Relaxed point defects in CuHg2AlSe4 (I-4)

Each is one defect in a periodic cell, named by the atoms that it adds and removes. Nearby atoms may have rearranged, and its site needn't be the most stable one. Unless it was free, the lattice is the bulk crystal's, which may come from another functional.

One interstitial Br atom (Al6BrCu6Hg12Se24, charge -1), loosely relaxed in r2SCAN:
49
Lattice="2.9578 -8.8735 -5.7653 2.9578 8.8735 -5.7653 8.8735 -2.9578 5.7653" pbc="T T T"
Cu 5.989 0 -11.379
Se 7.718 1.537 -7.301
Se 10.181 -1.398 -7.173
Se 7.736 -4.453 -7.081
Se 4.183 4.458 -7.136
Se 3.56 -0.789 -6.279
Hg 5.949 -0.004 -6.256
Cu 3.022 2.788 -5.89
Hg 5.84 -6.051 -5.721
Cu 2.944 -2.993 -5.739
Cu 8.825 -2.739 -5.739
Se 4.465 -4.204 -4.373
Se 7.233 -1.603 -4.419
Se 7.487 -7.607 -4.348
Se 10.199 -4.07 -4.332
Se 13.288 -1.677 -4.27
Se 4.539 1.781 -4.289
Se 10.308 1.751 -4.332
Se 7.366 4.184 -4.338
Se 4.563 7.608 -4.246
Br 13.353 -4.936 -3.351
Hg 2.961 -0.019 -3.115
Hg 2.981 4.524 -3.059
Hg 8.769 0.021 -2.984
Al 6.019 -8.869 -2.941
Hg 8.897 -5.862 -2.882
Hg 2.9 -5.821 -2.93
Al 5.93 -2.935 -2.928
Al 11.872 -3.087 -2.781
Al 11.704 2.922 -2.767
Al 5.97 2.952 -2.826
Hg 8.804 5.785 -2.794
Se 10.454 -1.414 -1.623
Se 10.625 -7.393 -1.471
Se 7.151 -4.387 -1.46
Se 4.646 -1.489 -1.528
Se 1.213 1.395 -1.461
Se 7.147 1.446 -1.406
Se 10.57 4.438 -1.31
Cu 5.915 -5.863 -0.023
Hg 2.972 -2.853 0.017
Hg 8.925 -2.901 -0.022
Cu 5.886 -0.085 -0.035
Hg 8.698 3.072 0.014
Hg 8.93 -8.808 0.085
Se 10.03 0.809 1.14
Se 10.161 -4.769 1.521
Se 7.251 -1.389 1.46
Al 8.734 -0.165 2.89

One interstitial Br atom (Al6BrCu6Hg12Se24, charge +1), relaxed in r2SCAN:
49
Lattice="2.9578 -8.8735 -5.7653 2.9578 8.8735 -5.7653 8.8735 -2.9578 5.7653" pbc="T T T"
Cu 5.866 -0.053 -11.368
Al 8.857 0.006 -8.58
Hg 5.932 2.916 -8.635
Hg 6.09 -2.905 -8.395
Se 4.219 4.477 -7.228
Se 7.681 -4.543 -7.073
Se 10.108 -1.45 -7.132
Se 4.224 -1.446 -7.145
Se 7.622 1.473 -7.14
Cu 3.028 -2.99 -5.78
Cu 8.859 -2.94 -5.764
Cu 3.001 3.011 -5.813
Hg 5.897 -5.968 -5.666
Hg 5.888 0.036 -5.69
Cu 8.81 2.953 -5.674
Se 7.343 -1.751 -4.352
Br 11.861 -5.967 -4.253
Se 4.448 -4.211 -4.282
Se 13.253 -1.745 -4.253
Se 4.361 1.714 -4.343
Se 10.371 1.73 -4.316
Se 7.323 4.229 -4.3
Se 4.455 7.602 -4.254
Se 7.403 -7.65 -4.238
Se 10.096 -4.019 -4.078
Hg 8.959 -0.15 -3.012
Al 5.825 2.95 -2.918
Al 5.897 -2.954 -2.831
Al 11.785 -2.92 -2.765
Hg 2.901 -0.002 -2.828
Hg 8.722 -5.942 -2.662
Se 7.029 1.318 -1.605
Se 10.722 4.613 -1.613
Se 10.605 -7.426 -1.376
Se 4.684 -1.436 -1.409
Se 7.068 -4.38 -1.297
Se 10.568 -1.427 -1.346
Se 1.223 1.39 -1.274
Hg 8.87 2.978 -1.314
Hg 8.922 -8.871 0.049
Hg 8.888 -2.973 0.038
Hg 2.937 -2.914 -0.034
Cu 5.907 0 0.091
Se 10.428 -4.676 1.381
Se 7.491 -1.172 1.441
Se 10.655 1.022 1.723
Hg 5.802 -2.742 2.731
Al 8.958 -5.887 2.815
Al 8.939 -0.068 3.023

One interstitial Br atom (Al6BrCu6Hg12Se24, atomic moments summing to 0.8 μB), relaxed in r2SCAN:
49
Lattice="2.9578 -8.8735 -5.7653 2.9578 8.8735 -5.7653 8.8735 -2.9578 5.7653" pbc="T T T"
Cu 5.987 -0.044 -11.38
Se 7.681 1.549 -7.318
Se 10.159 -1.383 -7.179
Se 7.753 -4.465 -7.098
Se 4.191 4.452 -7.147
Se 3.56 -0.746 -6.31
Hg 5.997 0.029 -6.095
Hg 5.858 -6.032 -5.756
Cu 8.84 -2.759 -5.746
Se 7.451 -7.608 -4.354
Se 4.466 -4.164 -4.418
Se 7.285 -1.621 -4.388
Se 10.204 -4.087 -4.346
Se 13.309 -1.686 -4.295
Se 10.326 1.724 -4.338
Se 4.53 1.763 -4.274
Se 7.389 4.168 -4.332
Se 4.533 7.562 -4.242
Br 13.331 -4.979 -3.245
Hg 3.066 4.524 -3.146
Al 5.978 -8.872 -2.952
Hg 2.903 -5.8 -2.957
Hg 2.941 -0.008 -3.049
Hg 8.796 0.047 -2.955
Hg 8.877 -5.873 -2.904
Al 5.907 -2.929 -2.925
Al 11.881 -3.077 -2.836
Al 5.996 2.933 -2.825
Al 11.704 2.919 -2.767
Hg 8.791 5.816 -2.791
Se 10.47 -1.461 -1.607
Se 10.625 -7.371 -1.487
Se 7.13 -4.407 -1.473
Se 4.641 -1.482 -1.517
Se 1.203 1.408 -1.443
Se 7.155 1.429 -1.392
Se 10.566 4.44 -1.32
Cu 11.892 -0.175 -0.135
Hg 8.949 -8.824 0.044
Cu 5.917 -5.905 -0.022
Hg 2.993 -2.871 0.032
Hg 8.851 -2.906 -0.031
Cu 5.875 -0.077 -0.016
Hg 8.708 3.086 -0.011
Cu 11.74 -5.902 0.063
Se 10.054 0.826 1.116
Se 10.142 -4.727 1.532
Se 7.252 -1.364 1.469
Al 8.758 -0.144 2.881
